Relaxed surfaces of Nb4As3Se (P-6m2)

Miller indices refer to the conventional cell with roughly a = 6.8 Å, c = 3.5 Å. A slab's termination, or an adsorbate's site, needn't be the most stable one. Unless it was free, the lattice is the bulk crystal's, which may come from another functional.

A (10-10) slab (9 As, 12 Nb and 3 Se atoms), relaxed in r2SCAN with the first 8 atoms held:
24
Lattice="3.4378 0 0 0 6.8874 0 0 0 30.6886" pbc="T T F"
As 0 0 13.355
Se 0 3.444 13.358
Nb 1.719 1.702 14.363
Nb 1.719 5.185 14.363
As 0 1.724 16.341
As 0 5.163 16.341
Nb 1.719 0 17.311
Nb 1.719 3.444 17.334
Se 0 0 7.294
As 0 3.444 7.355
Nb 1.719 1.749 8.428
Nb 1.719 5.138 8.428
As 0 1.719 10.378
As 0 5.169 10.378
Nb 1.719 3.444 11.339
Nb 1.719 0 11.371
Se 0 0 19.321
As 0 3.444 19.318
Nb 1.719 1.745 20.332
Nb 1.719 5.142 20.332
As 0 1.735 22.325
As 0 5.152 22.325
Nb 1.719 0 23.097
Nb 1.719 3.444 23.135

A (11-20) slab (9 As, 12 Nb and 3 Se atoms), relaxed in r2SCAN:
24
Lattice="3.4378 0 0 0 11.9292 0 0 0 25.1162" pbc="T T F"
As 0 3.298 7.175
Nb 1.719 1.488 7.909
As 0 11.749 8.735
Se 0 6.081 8.972
Nb 1.719 4.027 9.147
Nb 1.719 10.09 9.538
Nb 1.719 0.829 10.681
As 0 2.87 10.796
Nb 1.719 6.784 10.889
As 0 8.739 10.895
Nb 1.719 3.802 12.558
As 0 5.769 12.558
Nb 1.719 9.827 12.558
Se 0 11.866 12.558
Nb 1.719 6.784 14.227
As 0 8.739 14.222
As 0 2.87 14.32
Nb 1.719 0.829 14.435
Nb 1.719 10.09 15.578
Nb 1.719 4.027 15.969
Se 0 6.081 16.144
As 0 11.749 16.381
Nb 1.719 1.488 17.207
As 0 3.298 17.941

A (30-31) slab (18 As, 24 Nb and 6 Se atoms), relaxed in r2SCAN with the first 16 atoms held:
48
Lattice="6.8874 0 0 3.4437 11.914 0 0 0 24.2499" pbc="T T F"
Nb 1.741 3.961 10.845
Nb 5.146 3.961 10.845
As 3.444 5.953 10.832
Se 6.887 5.952 10.835
As 1.719 1.482 11.697
As 5.168 1.482 11.697
Nb 3.444 11.411 11.695
Nb 6.887 11.423 11.676
Nb 5.146 6.936 12.566
Nb 8.629 6.936 12.566
As 3.444 8.929 12.553
Se 6.887 8.928 12.556
Nb 3.444 2.485 13.397
Nb 6.887 2.473 13.416
As 1.719 4.458 13.418
As 5.168 4.458 13.418
As 3.444 0.038 7.347
Se 3.444 11.747 7.293
Nb 5.373 9.91 7.63
Nb 8.402 9.91 7.63
As 5.178 7.381 8.068
As 8.596 7.381 8.068
Nb 3.444 5.463 8.411
Nb 6.887 5.483 8.393
As 3.444 2.973 8.99
Se 6.887 2.964 8.993
Nb 1.734 0.915 9.148
Nb 5.153 0.915 9.148
Nb 6.887 8.427 9.904
Nb 3.444 8.385 9.951
As 5.156 10.384 10.055
As 8.618 10.384 10.055
As 6.887 0.028 14.231
Se 3.444 0.054 14.253
Nb 5.143 9.923 14.458
Nb 8.632 9.923 14.458
Nb 3.444 5.488 14.996
Nb 6.887 5.479 15.012
As 5.165 7.336 15.287
As 8.61 7.336 15.287
Nb 1.669 1.15 15.784
Nb 5.218 1.15 15.784
Se 3.444 3.036 16.064
As 6.887 3.08 16.086
Nb 3.444 8.917 16.425
Nb 6.887 8.929 16.435
As 5.157 10.77 17.043
As 8.618 10.77 17.043

A (21-30) slab (15 As, 20 Nb and 5 Se atoms), relaxed in r2SCAN with the first 16 atoms held:
40
Lattice="3.4378 0 0 0 18.2222 0 0 0 27.5364" pbc="T T F"
As 0 7.156 11.902
As 0 16.271 11.899
Nb 1.719 5.206 12.277
Nb 1.719 14.332 12.295
Se 0 1.302 13.029
As 0 10.415 13.031
Nb 1.719 8.468 13.383
Nb 1.719 17.549 13.409
As 0 4.557 14.153
As 0 13.664 14.157
Nb 1.719 2.618 14.549
Nb 1.719 11.714 14.532
Se 0 7.81 15.283
As 0 16.923 15.286
Nb 1.719 14.976 15.638
Nb 1.719 5.835 15.663
As 0 3.769 7.104
Nb 1.719 2.119 8.154
Se 0 6.808 8.433
Nb 1.719 4.813 8.933
As 0 0.617 9.259
As 0 9.9 9.638
Nb 1.719 7.966 10.124
Nb 1.719 17.328 10.314
Se 0 13.128 10.625
As 0 3.943 10.747
Nb 1.719 1.911 11.018
Nb 1.719 11.124 11.204
As 0 1.824 16.407
As 0 11.176 16.439
Nb 1.719 18.196 16.63
Nb 1.719 9.19 16.869
Nb 1.719 3.448 17.401
As 0 5.227 17.712
Se 0 14.703 17.652
Nb 1.719 12.621 17.834
Nb 1.719 6.866 18.549
As 0 8.678 18.964
Nb 1.719 10.469 19.519
As 0 12.354 19.97

A (20-21) slab (15 As, 20 Nb and 5 Se atoms), relaxed in r2SCAN with the first 8 atoms held:
40
Lattice="6.8874 0 0 3.4437 9.1022 0 0 0 24.1848" pbc="T T F"
Nb 1.741 0.64 11.921
Nb 5.146 0.64 11.921
Nb 3.444 5.198 11.913
Nb 6.887 5.213 11.896
As 3.444 2.599 12.286
Se 6.887 2.597 12.288
As 5.163 7.147 12.289
As 8.612 7.147 12.289
As 6.887 6.73 7.398
Nb 3.444 0.09 7.618
As 1.677 1.976 7.571
As 5.211 1.976 7.571
Nb 5.545 4.53 7.607
Nb 8.229 4.53 7.607
Se 3.444 6.444 7.588
Nb 3.444 9.076 7.585
Nb 3.444 2.541 9.631
Nb 6.887 2.598 9.609
Nb 5.201 7.112 9.579
Nb 8.573 7.112 9.579
As 1.735 4.523 10.072
As 5.152 4.523 10.072
Se 3.444 9.057 10.067
As 6.887 9.073 10.093
Nb 1.749 3.224 14.231
Nb 5.138 3.224 14.231
Nb 3.444 7.79 14.211
Nb 6.887 7.797 14.205
As 1.714 0.646 14.544
As 5.173 0.646 14.544
As 3.444 5.205 14.513
Se 6.887 5.196 14.543
Nb 3.444 1.456 16.262
Nb 6.887 1.461 16.283
Nb 5.112 5.989 16.28
Nb 8.662 5.989 16.28
As 1.744 3.328 16.876
As 5.143 3.328 16.876
Se 6.887 7.825 16.882
As 3.444 7.869 16.895

A (40-41) slab (24 As, 32 Nb and 8 Se atoms), relaxed in r2SCAN with the first 24 atoms held:
64
Lattice="6.8874 0 0 3.4437 14.989 0 0 0 25.9548" pbc="T T F"
As 1.719 1.967 11.498
As 5.168 1.967 11.498
As 3.444 9.463 11.494
Se 6.887 9.462 11.497
Nb 3.444 0.004 11.704
Nb 1.741 7.485 11.735
Nb 5.146 7.485 11.735
Nb 3.444 14.984 11.725
As 1.719 5.12 12.866
As 5.168 5.12 12.866
As 3.444 12.617 12.862
Se 6.887 12.616 12.865
Nb 6.887 3.148 13.093
Nb 3.444 3.157 13.072
Nb 5.146 10.638 13.103
Nb 8.629 10.638 13.103
Se 3.444 0.78 14.233
As 6.887 0.782 14.23
As 5.168 8.274 14.234
As 8.607 8.274 14.234
Nb 3.444 6.311 14.44
Nb 6.887 6.302 14.461
Nb 5.146 13.792 14.471
Nb 8.629 13.792 14.471
Se 3.444 14.827 7.306
As 3.444 0.041 7.368
Nb 5.359 13.048 7.848
Nb 8.416 13.048 7.848
As 5.184 10.584 8.568
As 8.59 10.584 8.568
As 3.444 3.127 8.724
Se 6.887 3.147 8.658
Nb 1.732 1.135 9.04
Nb 5.155 1.135 9.04
Nb 3.444 8.719 9.138
Nb 6.887 8.728 9.123
As 3.444 6.314 9.996
Se 6.887 6.304 10.01
As 5.154 13.78 10.209
As 8.621 13.78 10.209
Nb 3.444 11.774 10.322
Nb 6.887 11.816 10.282
Nb 1.753 4.284 10.391
Nb 5.135 4.284 10.391
Se 3.444 3.941 15.589
As 6.887 3.885 15.569
Nb 3.444 9.496 15.674
Nb 6.887 9.589 15.671
As 5.085 11.469 15.776
As 8.69 11.469 15.776
Nb 1.634 1.792 16.304
Nb 5.253 1.792 16.304
Nb 6.887 13.206 16.629
Nb 3.444 13.77 16.55
Nb 1.633 5.304 16.916
Nb 5.254 5.304 16.916
Se 3.444 7.19 17.026
As 6.887 7.278 17.003
As 5.283 14.529 18.209
As 8.491 14.529 18.209
Nb 6.887 1.303 18.423
Nb 3.444 1.492 18.475
As 1.63 3.349 18.582
As 5.258 3.349 18.582
